Relaxed structures: amorphous Ta0.6Nd0.4O1.28N0.55 on 4H-SiC

The learned potential PET-MAD made the insulator by melting and quenching. DFT then relaxed each cell, the stacks only partly.

A cell of the glass alone (N19Nd14O45Ta21), relaxed in r2SCAN:
99
Lattice="11.7362 0.1202 0.1653 0.1202 10.897 -0.1122 0.1653 -0.1122 11.6192" pbc="T T T"
N 3.786 2.972 0.165
Nd 8.696 5.922 0.438
N 1.357 5.11 0.486
Nd 7.982 2.219 0.554
Ta 1.319 7.053 0.64
Nd 11.496 3.302 0.716
O 2.261 8.854 1.038
O 9.611 10.305 0.98
Nd 7.307 9.724 1.077
O 2.751 0.661 1.186
Ta 1.309 10.52 1.194
O 5.942 1.36 1.564
Ta 4.155 1.883 1.706
O 3.688 5.665 1.73
Nd 4.478 7.787 1.653
N 9.254 3.917 1.757
O 11.563 1.139 2.001
N 7.231 7.463 1.974
O 9.814 6.59 2.511
N 0.984 6.992 2.528
O 5.6 9.512 2.711
O 8.66 1.208 2.804
O 0.392 9.681 2.77
O 11.666 4.182 3.025
Ta 10.234 0.178 3.149
O 3.673 3.081 3.106
Nd 2.033 4.836 3.172
Ta 9.895 4.721 3.305
O 3.962 0.718 3.52
Ta 8.329 7.457 3.455
O 3.246 8.826 3.506
N 9.134 9.442 3.734
Ta 1.545 8.14 3.897
O 8.138 5.682 4.286
Ta 4.791 10.035 4.355
O 10.724 0.891 4.734
Nd 7.517 2.108 4.737
O 1.769 2.866 4.884
N 9.533 3.573 4.884
N 2.132 6.524 4.882
O 6.451 10.763 4.938
Ta 3.426 2.001 4.998
O 7.211 8.192 5.006
O 5.256 2.66 5.159
O 10.489 6.41 5.367
Ta 8.276 9.778 5.45
O 0.654 8.773 5.553
O 3.254 0.202 5.715
O 4.504 8.823 5.816
Nd 11.379 2.729 6.133
Ta 8.698 4.895 6.193
O 8.362 0.688 6.321
N 7.159 3.871 6.516
Ta 10.967 7.811 6.463
Ta 2.517 5.863 6.614
N 4.419 5.414 6.656
N 9.514 8.98 6.7
Nd 5.932 7.309 6.803
O 3.559 2.557 6.938
Ta 5.223 3.697 6.949
O 8.138 6.545 6.947
O 1.23 4.647 7.204
Nd 2.901 9.649 7.429
O 9.989 4.232 7.514
O 2.166 7.289 7.743
O 11.012 7.164 8.217
N 7.089 9.439 8.179
O 10.735 1.904 8.298
O 1.367 0.395 8.399
O 4.553 8.346 8.601
Nd 8.548 0.541 8.666
N 5.413 3.398 8.835
Nd 8.741 7.68 8.819
O 4.327 0.073 9.014
O 6.281 6.313 8.982
Nd 3.179 2.132 9.3
Ta 9.824 3.511 9.409
Nd 0.821 5.71 9.37
O 7.961 2.8 9.548
Ta 5.891 9.915 9.54
N 10.345 10.074 9.518
O 8.499 5.258 9.606
O 2.789 4.425 9.713
Ta 6.694 4.462 9.833
Ta 11.693 0.825 9.883
Ta 4.79 7.173 10.086
O 1.183 1.926 10.541
N 10.838 4.622 10.533
O 7.028 0.083 10.648
N 10.158 1.929 10.735
O 5.24 5.414 10.955
N 3.111 6.922 10.997
O 9.033 8.037 11.146
N 5.696 8.537 11.094
N 0.59 10.238 11.126
Ta 10.625 9.26 11.175
O 11.755 7.553 11.305
Ta 3.427 4.695 11.522
O 7.212 4.128 11.665

A cell of the glass alone (N19Nd14O45Ta21), relaxed in r2SCAN:
99
Lattice="11.3599 0.057 0.0848 0.057 11.0036 0.2044 0.0848 0.2044 11.7679" pbc="T T T"
Ta 7.294 6.252 0.335
N 10.63 1.944 0.44
O 0.477 7.165 0.364
O 3.107 5.963 0.521
O 3.38 3.382 0.805
N 9.217 6.163 0.99
N 6.871 7.915 1.095
O 6.408 4.829 1.33
O 3.027 8.657 1.506
O 8.568 3.403 1.566
Ta 8.427 9.055 1.744
O 7.971 10.853 1.698
O 1.851 1.118 1.912
Nd 4.173 1.348 1.907
Ta 10.45 3.057 1.869
N 0.74 4.246 2.001
Ta 2.586 4.653 1.966
Nd 1 9.888 2.412
O 10.106 8.823 2.568
N 6.475 1.903 2.907
Ta 7.05 3.684 2.89
Nd 10.658 6.463 2.897
Nd 5.156 7.996 2.905
N 5.209 10.329 3.168
O 3.365 3.416 3.284
O 1.066 7.702 3.341
O 7.446 8.917 3.454
N 10.39 2.18 3.589
N 3.136 5.93 3.574
Ta 6.972 11.064 3.648
O 5.636 4.556 3.824
Nd 1.482 2.219 4.098
O 3.457 0.994 4.3
O 8.263 3.937 4.33
O 8.766 10.833 4.442
N 0.778 10.906 4.448
N 3.386 8.78 4.66
Ta 3.992 4.596 4.837
Ta 2.209 7.348 4.784
Ta 10.435 0.442 4.943
N 11.202 4.828 4.868
O 9.554 6.966 4.911
Ta 4.323 10.463 5.009
Ta 9.927 3.514 5.293
O 6.017 7.553 5.268
N 6.256 10.904 5.54
O 2.875 3.413 5.788
Nd 8.301 8.773 5.763
O 3.423 6.208 6.101
N 10.704 1.954 6.217
Ta 10.624 6.184 6.321
N 0.838 7.418 6.278
O 5.391 4.726 6.376
N 10.2 10.071 6.614
Ta 5.377 6.654 6.73
O 4.186 10.579 7.023
N 9.566 4.532 7.073
O 7.349 1.678 7.245
Ta 6.037 0.272 7.346
O 9.788 7.572 7.437
O 0.606 5.175 7.71
Ta 11.286 8.922 7.716
O 6.899 6.499 7.799
O 1.915 9.12 7.767
O 7.488 9.951 7.862
Nd 9.37 0.799 7.981
Nd 7.275 3.973 7.991
O 4.567 7.9 7.961
Nd 2.918 2.892 8.066
O 5.045 1.767 8.29
Nd 2.327 6.682 8.291
Ta 10.774 4.083 8.813
Ta 3.418 9.752 8.812
O 3.641 4.941 8.861
O 11.353 10.661 8.916
O 2.711 0.364 9.216
O 0.774 2.82 9.151
O 9.264 2.913 9.178
Nd 6.585 8.235 9.433
N 5.322 10.337 9.417
N 11.001 8.279 9.679
O 9.197 0.237 10.241
O 3.578 2.58 10.243
O 6.921 3.9 10.174
N 2.963 8.355 10.174
Ta 4.691 0.976 10.278
O 10.674 5.297 10.266
O 8.397 6.992 10.39
Ta 10.748 10.03 10.63
O 5.883 6.582 10.836
Nd 4.798 4.536 10.867
Ta 10.186 6.983 11.106
Nd 8.309 2.208 11.329
Nd 1.605 1.649 11.355
O 6.014 1.597 11.428
O 3.651 0.374 11.716
O 0.775 10.381 11.74
O 9.527 8.956 11.768
Ta 2.408 7.853 11.906

A cell of the glass alone (N19Nd14O45Ta21), relaxed in r2SCAN:
99
Lattice="11.2422 -0.1201 0.0896 -0.1201 11.5952 -0.2135 0.0896 -0.2135 11.5698" pbc="T T T"
Ta 0.545 11.234 -0.165
O 6.198 3.84 0.014
O 2.639 10.755 -0.036
O 8.937 2.472 0.306
Nd 8.494 4.773 0.406
Ta 5.066 5.422 0.573
O 2.313 7.487 0.699
N 0.367 9.475 0.694
Nd 7.783 11.022 0.775
N 5.887 0.642 0.932
O 10.251 6.726 0.925
O 0.197 4.626 1.034
O 3.968 3.894 1.131
O 6.73 6.176 1.125
Ta 2.611 9.257 1.186
Ta 5.507 2.402 1.382
Nd 1.772 3.006 1.532
O 8.337 8.631 1.496
O 4.501 9.168 1.543
O 0.866 0.673 1.806
Ta 10.183 8.563 1.884
O 4.338 6.401 2.143
O 4.032 1.88 2.615
O 9.156 4.747 2.598
Nd 6.261 7.952 2.605
Ta 10.872 5.597 2.683
O 9.912 10.43 2.73
O 6.604 2.808 2.797
Nd 4.647 11.239 2.767
O 2.359 10.008 2.886
N 6.905 10.409 2.988
O 1.629 5.373 3.085
N 10.811 7.494 3.344
Ta 11.069 0.668 3.542
O 0.365 2.629 3.597
Ta 3.306 6.148 3.792
N 9.171 1.066 3.869
Ta 8.31 10.902 4.098
Nd 8.837 3.331 4.523
Nd 4.931 2.917 4.599
O 10.607 5.047 4.563
N 5.281 6.71 4.694
O 0.546 0.008 4.928
O 6.738 4.339 4.914
O 3.407 4.637 4.883
N 2.709 7.559 4.887
O 9.13 9.344 5.027
N 4.51 9.636 5
O 5.192 0.713 5.134
Nd 1.954 9.956 5.239
O 2.717 2.09 5.464
Nd 1.141 3.979 5.529
O 7.921 7.063 5.501
Nd 10.306 7.104 5.637
N 7.307 11.15 5.841
Ta 6.632 5.839 6.034
Ta 4.373 7.928 5.95
Ta 5.332 10.919 6.192
O 8.275 2.121 6.619
Ta 8.035 9.171 6.629
O 0.897 6.076 6.731
O 0.497 8.804 6.7
O 10.289 3.745 6.814
O 3.426 -0.155 7.032
N 6.127 8.935 7.075
Ta 3.272 1.843 7.21
O 4.791 2.87 7.2
O 7.629 4.698 7.303
N 5.241 6.311 7.476
O 9.144 7.971 7.598
N 3.148 8.423 7.578
O 1.828 3.096 7.681
Ta 1.375 7.488 7.808
Ta 7.805 0.731 7.873
N 8.327 10.398 8.101
Ta 9.123 3.296 8.176
N 5.85 -0.2 8.456
N 9.487 1.334 8.809
O 7.109 2.19 8.873
Nd 6.084 4.168 8.97
Ta 4.292 7.111 8.991
Ta 6.391 9.731 9
O 2.498 6.417 9.146
Nd 3.199 10.601 9.132
O 2.94 1.43 9.174
O 0.17 7.543 9.288
Nd 9.92 9.266 9.414
Ta 1.518 2.791 9.634
O 10.922 3.284 9.558
O 8.518 4.415 9.637
O 0.909 10.417 9.568
N 4.834 8.856 9.713
N 4.91 5.846 10.385
O 7.63 9.508 10.461
Ta 10.139 1.471 10.654
O 2.253 4.036 10.72
N 0.886 1.537 10.996
Nd 1.001 6.094 10.995
N 9.965 11.221 11.081

A cell of the glass alone (N19Nd14O45Ta21), relaxed in r2SCAN:
99
Lattice="11.6938 -0.1566 -0.1419 -0.1566 11.4801 0.3092 -0.1419 0.3092 11.4831" pbc="T T T"
N 8.456 1.574 -0.041
Ta 6.441 1.143 0.225
O 0.538 1.842 0.232
O 4.744 11.323 0.302
O 0.721 10.612 0.448
Nd 10.484 -0.054 0.488
Ta 6.08 4.172 0.524
O 8.169 4.296 0.642
Nd 3.207 6.69 0.608
N 8.261 7 0.705
O 4.546 8.716 0.784
N 1.677 4.538 1.118
O 1.461 8.332 1.155
O 9.058 9.371 1.287
N 4.604 4.916 1.422
O 10.648 3.433 1.534
O 3.37 2.164 1.649
O 6.748 2.604 1.74
Ta 8.915 2.696 1.668
O 6.365 0.078 1.891
Ta 4.802 10.158 2.01
N 2.945 10.743 2.202
O 9.43 1.045 2.398
Ta 3.206 3.805 2.36
Ta 1.337 9.811 2.437
Ta 8.342 7.648 2.536
O 6.526 8.909 2.627
O 11.436 10.598 2.856
O 2.584 6.298 2.977
Nd 0.194 5.14 3.074
N 9.88 6.619 3.22
O 8.465 3.547 3.324
N 7.265 6.361 3.584
O 1.87 3.659 3.795
O 4.577 3.61 3.943
O 8.674 9.126 4.074
O 4.838 10.062 4.06
Nd 6.555 2.476 4.172
N 1.711 8.955 4.179
Ta 8.712 5.313 4.375
Ta 6.715 9.557 4.454
O 10.625 4.057 4.641
Ta 2.226 7.182 4.572
Nd 9.847 11.27 4.572
O 0.615 6.429 5.084
Nd 10.569 7.895 5.199
N 7.187 11.36 5.289
Nd 5.631 5.986 5.36
Nd 3.042 2.595 5.527
O 2.659 0.462 5.719
N 7.428 4.22 5.655
O 3.685 7.156 5.712
O 6.316 8.308 5.692
O 10.47 1.367 6.002
Nd 3.353 10.017 5.998
N 9.159 6.258 6.053
Ta 11.051 3.156 6.226
O 10.383 9.901 6.28
O 5.713 1.86 6.386
Ta 6.657 0.295 6.718
O 1.169 3.264 6.91
O 3.751 4.109 7.056
Ta 8.31 4.844 7.306
N 10.163 4.156 7.5
O 2.235 8.689 7.501
O 6.33 5.833 7.599
O 5.199 10.586 7.609
O 8.196 0.418 7.806
O 1.49 5.969 7.759
Nd 10.372 11.176 8.171
Ta 2.213 4.114 8.52
N 7.718 3.318 8.608
Ta 2.691 7.265 8.585
Nd 5.315 3.711 8.686
Nd 11.162 6.035 8.87
O 8.568 6.113 8.92
Ta 6.254 7.092 9.139
O 10.194 1.64 9.199
N 4.537 7.828 9.165
O 3.002 2.554 9.262
O 0.021 9.827 9.336
Ta 8.361 1.739 9.399
O 3.457 5.352 9.351
N 0.735 4.31 9.746
O 6.632 0.674 9.883
N 7.115 8.694 9.856
Nd 5.029 10.092 10.001
N 1.653 7.607 10.146
O 2.67 10.544 10.207
O 9.926 7.699 10.343
O 9.346 10.645 10.321
N 6.384 5.737 10.511
Ta 1.208 9.514 10.659
O 10.342 5.151 10.914
Ta 8.572 5.985 10.897
N 5.321 2.993 11
Ta 8.706 8.977 10.956
Nd 2.559 1.191 11.29
Ta 0.18 4.006 11.541

A cell of the glass alone (N19Nd14O45Ta21), relaxed in r2SCAN:
99
Lattice="11.169 -0.1226 0.0883 -0.1226 11.0489 -0.1262 0.0883 -0.1262 11.4131" pbc="T T T"
N 1.644 7.835 0.029
Nd 8.067 3.844 0.099
N 0.706 4.901 0.149
O 10.062 8.411 0.085
Ta 8.177 7.661 0.241
Ta 8.294 0.357 0.335
N 6.545 0.867 0.506
O 3.438 5.503 0.52
Ta 2.066 9.811 0.465
O 3.6 0.069 0.62
O 6.268 7.447 0.686
O 5.94 4.402 0.936
O 7.915 9.578 0.951
Nd 0.156 1.958 1.118
O 3.08 3.105 1.06
Nd 5.337 9.781 1.12
N 0.568 10.694 1.156
O -0.025 6.977 1.843
Ta 4.453 4.117 2.006
O 3.067 9.002 1.988
N 9.231 0.841 2.075
O 9.305 4.109 2.065
N 8.557 7.108 2.245
Nd 2.271 6.855 2.275
Nd 9.982 9.373 2.41
Ta 9.802 5.753 2.767
O 5.083 2.724 3.058
O 5.592 9.019 3.243
N 4.142 5.574 3.284
Nd 6.453 6.996 3.28
O 0.066 1.983 3.456
O 0.585 5.111 3.554
Ta 9.287 1.409 3.87
O 3.845 0.802 4.35
O 10.621 7.874 4.313
N 7.429 2.195 4.448
N 9.238 10.698 4.435
O 2.267 7.802 4.562
N 9.219 5.401 4.669
N 6.355 4.904 4.814
Nd 4.04 9.548 4.768
Nd 1.782 1.488 4.946
Ta 5.387 1.868 4.908
O 7.89 7.983 5.128
O 1.33 10.278 5.056
O 3.823 3.419 5.233
Ta 4.489 5.248 5.239
O 9.788 2.994 5.319
Ta 7.891 3.868 5.341
Ta 11.139 4.452 5.294
O 5.949 0.122 5.482
O 5.121 7.236 5.514
Ta 0.832 8.564 5.452
Ta 9.394 6.948 5.982
Ta 8.493 9.832 5.989
O 1.135 3.441 6.088
N 0.008 6.186 6.371
O 2.767 5.663 6.527
N 9.961 8.825 6.716
O 5.312 2.257 6.879
Ta 6.423 7.31 6.968
O 7.699 3.49 7.142
O 6.858 9.15 7.058
O 8.364 0.287 7.205
O 5.272 4.986 7.174
O 4.072 9.556 7.235
O 2.32 1.286 7.266
N 8.18 6.349 7.346
O 1.464 8.31 7.293
Nd 3.119 3.461 7.536
Nd 5.96 0.184 7.815
Ta 1.525 6.387 7.846
Ta 6.11 3.749 8.507
O 5.485 7.41 8.47
O 0.066 0.492 8.675
Nd 9.317 1.714 8.732
Ta 3.416 9.002 8.929
Ta 1.95 0.712 9.036
O 1.849 4.827 8.988
O 2.959 7.147 8.957
O 4.016 0.36 9.194
O 9.442 4.015 9.19
Ta 9.154 5.857 9.211
N 10.983 6.625 9.236
Nd 10.415 9.22 9.213
O 6.787 2.1 9.311
N 4.478 3.815 9.576
O 7 5.029 9.611
O 8.236 7.701 9.724
N 1.827 9.881 9.715
O 8.666 10.664 9.835
N 1.967 2.202 10.222
Nd 5.058 6.291 10.441
O 4.514 8.841 10.432
Ta 2.351 4.1 10.825
Nd 4.693 1.68 10.941
O 9.475 1.861 11.122
N 9.161 5.813 11.209
Ta 0.204 6.684 11.213

A periodic stack with two interfaces, and hydrogen caps where the channel is cut (C120H24N21Nd13O50Si120Ta20), relaxed in r2SCAN:
368
Lattice="9.2284 5.328 0 -9.2284 5.328 0 0 0 44.8519" pbc="T T T"
Si -4.58 2.65 0.05
Si 4.576 2.669 0.013
Si -1.588 8.003 0.038
Si -1.524 2.705 0.077
Si -3.086 5.338 0.057
C -3.044 1.768 0.629
C 0.01 1.785 0.573
C 3.042 1.772 0.586
C -4.618 4.444 0.625
C -7.696 4.464 0.593
C 1.517 4.463 0.606
C 4.587 4.466 0.594
C 7.683 4.458 0.605
C 0.005 7.141 0.581
C 3.08 7.119 0.633
C -1.533 4.475 0.659
C -3.109 7.104 0.661
Si 0.007 1.772 2.49
Si 3.066 1.773 2.492
Si -7.693 4.446 2.492
Si -4.617 4.443 2.515
Si -1.534 4.447 2.533
Si 1.533 4.441 2.5
Si 4.61 4.447 2.494
Si 7.69 4.447 2.493
Si -3.084 7.103 2.529
Si 0.004 7.111 2.498
Si 3.075 7.104 2.514
Si 6.161 7.094 2.517
C -1.538 0.888 3.142
C 1.538 0.888 3.142
C -6.152 3.552 3.142
C -3.076 3.552 3.142
C 0 3.552 3.142
C 3.076 3.552 3.142
C 6.152 3.552 3.142
C -4.614 6.216 3.142
C -1.538 6.216 3.142
C 1.538 6.216 3.142
C 4.614 6.216 3.142
C 0 8.88 3.142
Si -1.538 0.888 5.036
Si 1.538 0.888 5.036
Si -6.152 3.552 5.036
Si -3.076 3.552 5.036
Si 0 3.552 5.036
Si 3.076 3.552 5.036
Si 6.152 3.552 5.036
Si -4.614 6.216 5.036
Si -1.538 6.216 5.036
Si 1.538 6.216 5.036
Si 4.614 6.216 5.036
Si 0 8.88 5.036
C -3.076 1.776 5.666
C 0 1.776 5.666
C 3.076 1.776 5.666
C -7.69 4.44 5.666
C -4.614 4.44 5.666
C -1.538 4.44 5.666
C 1.538 4.44 5.666
C 4.614 4.44 5.666
C 7.69 4.44 5.666
C -3.076 7.104 5.666
C 0 7.104 5.666
C 3.076 7.104 5.666
Si -3.076 1.776 7.554
Si 0 1.776 7.554
Si 3.076 1.776 7.554
Si -7.69 4.44 7.554
Si -4.614 4.44 7.554
Si -1.538 4.44 7.554
Si 1.538 4.44 7.554
Si 4.614 4.44 7.554
Si 7.69 4.44 7.554
Si -3.076 7.104 7.554
Si 0 7.104 7.554
Si 3.076 7.104 7.554
C 0 0 8.178
C -4.614 2.664 8.178
C -1.538 2.664 8.178
C 1.538 2.664 8.178
C 4.614 2.664 8.178
C -6.152 5.328 8.178
C -3.076 5.328 8.178
C 0 5.328 8.178
C 3.076 5.328 8.178
C 6.152 5.328 8.178
C -1.538 7.992 8.178
C 1.538 7.992 8.178
Si 0 0 10.071
Si -4.614 2.664 10.071
Si -1.538 2.664 10.071
Si 1.538 2.664 10.071
Si 4.614 2.664 10.071
Si -6.152 5.328 10.071
Si -3.076 5.328 10.071
Si 0 5.328 10.071
Si 3.076 5.328 10.071
Si 6.152 5.328 10.071
Si -1.538 7.992 10.071
Si 1.538 7.992 10.071
C -3.076 1.776 10.702
C 0 1.776 10.702
C 3.076 1.776 10.702
C -7.69 4.44 10.702
C -4.614 4.44 10.702
C -1.538 4.44 10.702
C 1.538 4.44 10.702
C 4.614 4.44 10.702
C 7.69 4.44 10.702
C -3.076 7.104 10.702
C 0 7.104 10.702
C 3.076 7.104 10.702
H -3.076 1.776 11.772
H 0 1.776 11.772
H 3.076 1.776 11.772
H -7.69 4.44 11.772
H -4.614 4.44 11.772
H -1.538 4.44 11.772
H 1.538 4.44 11.772
H 4.614 4.44 11.772
H 7.69 4.44 11.772
H -3.076 7.104 11.772
H 0 7.104 11.772
H 3.076 7.104 11.772
H -3.076 1.776 15.632
H 0 1.776 15.632
H 3.076 1.776 15.632
H -7.69 4.44 15.632
H -4.614 4.44 15.632
H -1.538 4.44 15.632
H 1.538 4.44 15.632
H 4.614 4.44 15.632
H 7.69 4.44 15.632
H -3.076 7.104 15.632
H 0 7.104 15.632
H 3.076 7.104 15.632
C -3.076 1.776 16.702
C 0 1.776 16.702
C 3.076 1.776 16.702
C -7.69 4.44 16.702
C -4.614 4.44 16.702
C -1.538 4.44 16.702
C 1.538 4.44 16.702
C 4.614 4.44 16.702
C 7.69 4.44 16.702
C -3.076 7.104 16.702
C 0 7.104 16.702
C 3.076 7.104 16.702
Si 0 0 17.333
Si -4.614 2.664 17.333
Si -1.538 2.664 17.333
Si 1.538 2.664 17.333
Si 4.614 2.664 17.333
Si -6.152 5.328 17.333
Si -3.076 5.328 17.333
Si 0 5.328 17.333
Si 3.076 5.328 17.333
Si 6.152 5.328 17.333
Si -1.538 7.992 17.333
Si 1.538 7.992 17.333
C 0 0 19.227
C -4.614 2.664 19.227
C -1.538 2.664 19.227
C 1.538 2.664 19.227
C 4.614 2.664 19.227
C -6.152 5.328 19.227
C -3.076 5.328 19.227
C 0 5.328 19.227
C 3.076 5.328 19.227
C 6.152 5.328 19.227
C -1.538 7.992 19.227
C 1.538 7.992 19.227
Si -3.076 1.776 19.85
Si 0 1.776 19.85
Si 3.076 1.776 19.85
Si -7.69 4.44 19.85
Si -4.614 4.44 19.85
Si -1.538 4.44 19.85
Si 1.538 4.44 19.85
Si 4.614 4.44 19.85
Si 7.69 4.44 19.85
Si -3.076 7.104 19.85
Si 0 7.104 19.85
Si 3.076 7.104 19.85
C -3.076 1.776 21.738
C 0 1.776 21.738
C 3.076 1.776 21.738
C -7.69 4.44 21.738
C -4.614 4.44 21.738
C -1.538 4.44 21.738
C 1.538 4.44 21.738
C 4.614 4.44 21.738
C 7.69 4.44 21.738
C -3.076 7.104 21.738
C 0 7.104 21.738
C 3.076 7.104 21.738
Si -1.538 0.888 22.369
Si 1.538 0.888 22.369
Si -6.152 3.552 22.369
Si -3.076 3.552 22.369
Si 0 3.552 22.369
Si 3.076 3.552 22.369
Si 6.152 3.552 22.369
Si -4.614 6.216 22.369
Si -1.538 6.216 22.369
Si 1.538 6.216 22.369
Si 4.614 6.216 22.369
Si 0 8.88 22.369
C -1.538 0.888 24.262
C 1.538 0.888 24.262
C -6.152 3.552 24.262
C -3.076 3.552 24.262
C 0 3.552 24.262
C 3.076 3.552 24.262
C 6.152 3.552 24.262
C -4.614 6.216 24.262
C -1.538 6.216 24.262
C 1.538 6.216 24.262
C 4.614 6.216 24.262
C 0 8.88 24.262
Si 0.001 1.774 24.913
Si -4.619 4.434 24.903
Si -1.536 4.441 24.888
Si 1.542 4.433 24.892
Si 4.612 4.431 24.892
Si -6.151 7.096 24.906
Si -3.086 7.104 24.903
Si 0.007 7.105 24.874
Si 3.083 7.107 24.892
Si 6.159 7.098 24.896
Si -1.535 9.763 24.889
Si 1.534 9.761 24.912
C 0.027 7.088 26.736
C 0.003 1.771 26.834
C -4.616 4.415 26.81
C -1.53 4.441 26.794
C 1.549 4.417 26.808
C 4.607 4.413 26.789
C -6.15 7.071 26.791
C -3.093 7.098 26.813
C 3.103 7.1 26.8
C 6.178 7.078 26.792
C -1.532 9.736 26.757
C 1.529 9.742 26.805
Si -4.575 2.64 27.43
Si 1.562 2.623 27.439
Si -1.532 2.661 27.421
Si -3.085 5.324 27.364
Si 0.012 5.339 27.366
Si 3.087 5.323 27.354
Si 6.179 5.275 27.39
Si -1.505 7.959 27.384
Si 1.545 7.97 27.415
Si -0.024 10.622 27.445
Si -6.171 5.296 27.476
Si -4.65 7.965 27.466
O -3.099 5.206 29.047
O 9.12 5.291 29.048
O 0.125 5.433 29.022
O -1.418 7.837 28.973
O -4.414 2.558 29.104
O 1.689 2.599 29.089
O 4.468 2.679 29.131
O -1.666 2.856 29.087
N 6.025 5.174 29.102
O -6.239 5.263 29.081
O 3.079 5.404 29.089
O 1.584 7.771 29.066
Ta -2.923 3.753 30.186
Ta 4.749 5.862 30.197
Ta 1.279 6.246 30.265
Ta 2.919 3.268 30.512
Nd -7.837 5.455 30.599
Nd -2.737 8.355 30.599
N 1.507 4.48 31.226
O -4.635 4.137 31.321
N 4.449 4.342 31.366
O 3.082 6.997 31.422
O 5.862 7.122 31.376
O -2.047 4.572 31.626
O 0.288 7.039 31.599
N 2.502 2.087 31.93
N -0.48 1.822 32.087
O 7.362 4.641 32.122
Ta 4.314 8.05 32.388
N -3.291 6.923 32.535
Ta 0.719 3.217 32.611
O 1.238 9.404 32.621
Ta 7.32 6.232 32.952
Ta -2.085 5.764 33.343
Ta 0.857 7.667 33.46
Nd 4.507 3.047 33.627
O -3.434 2.251 33.731
O -0.453 4.384 33.651
O -5.586 3.595 33.952
O 1.96 6.141 34.035
N -0.859 7.188 34
O 1.252 2.602 34.35
Nd -7.503 5.585 34.423
O 5.912 4.957 34.497
O -0.86 0.643 34.601
N -2.982 4.855 35.004
O -5.554 6.674 35.092
O 1.094 8.653 35.189
Ta -4.246 3.307 35.408
O -3.162 7.67 35.396
Nd -0.814 2.955 35.55
Nd -1.284 8.998 35.667
Ta 2.388 5.816 35.887
Ta -4.076 6.248 36.149
N 3.701 7.128 36.107
Ta 5.312 5.59 36.163
N 3.662 4.45 36.314
O -2.981 2.135 36.35
O -5.118 4.445 36.637
O -7.812 5.605 36.807
O 1.22 6.295 37.274
N 6.378 4.654 37.379
N 0.219 3.098 37.573
Nd 2.048 8.636 37.571
O -0.38 8.851 37.846
N -3.967 6.86 37.978
Ta 1.105 1.527 38.205
O -2.636 4.484 38.486
Nd 4.206 3.623 38.774
Ta 7.781 4.803 38.97
Nd -0.132 5.07 38.976
O 2.662 1.983 39.072
O 3.943 8.051 39.209
Ta -3.388 2.784 39.262
N 6.594 6.357 39.392
N 0.107 0.511 39.492
Ta -3.546 5.986 39.647
O -5.077 5.273 40.376
O -3.92 7.732 40.507
O -1.778 5.968 40.611
N 1.307 6.278 40.574
O -1.721 9.262 40.627
O 2.981 3.967 40.752
O -0.016 3.821 40.926
N -2.968 3.345 40.983
Nd -1.524 1.134 41.735
Nd -6.193 7.072 41.687
Nd -5.655 3.315 41.764
Ta 1.614 4.863 41.8
Nd -0.049 7.799 41.78
Ta -1.621 4.51 42.111
Ta -3.207 8.787 42.236
N 6.137 5.207 43.024
O 1.567 2.85 43.117
O -6.085 5.228 43.144
O 9.187 5.333 43.107
N -0.077 5.404 43.052
N 4.582 2.674 43.158
O -2.951 5.24 43.241
O 2.831 5.446 43.185
N -1.825 7.969 43.188
O 1.677 8.095 43.178
O -1.468 2.891 43.258
O 4.773 7.89 43.301
Si 9.221 5.327 44.749
Si 1.53 2.709 44.771
Si -6.151 5.315 44.799
Si 6.139 5.326 44.775
Si -0.009 5.371 44.819
Si 3.042 5.362 44.827
Si 1.574 8.032 44.832
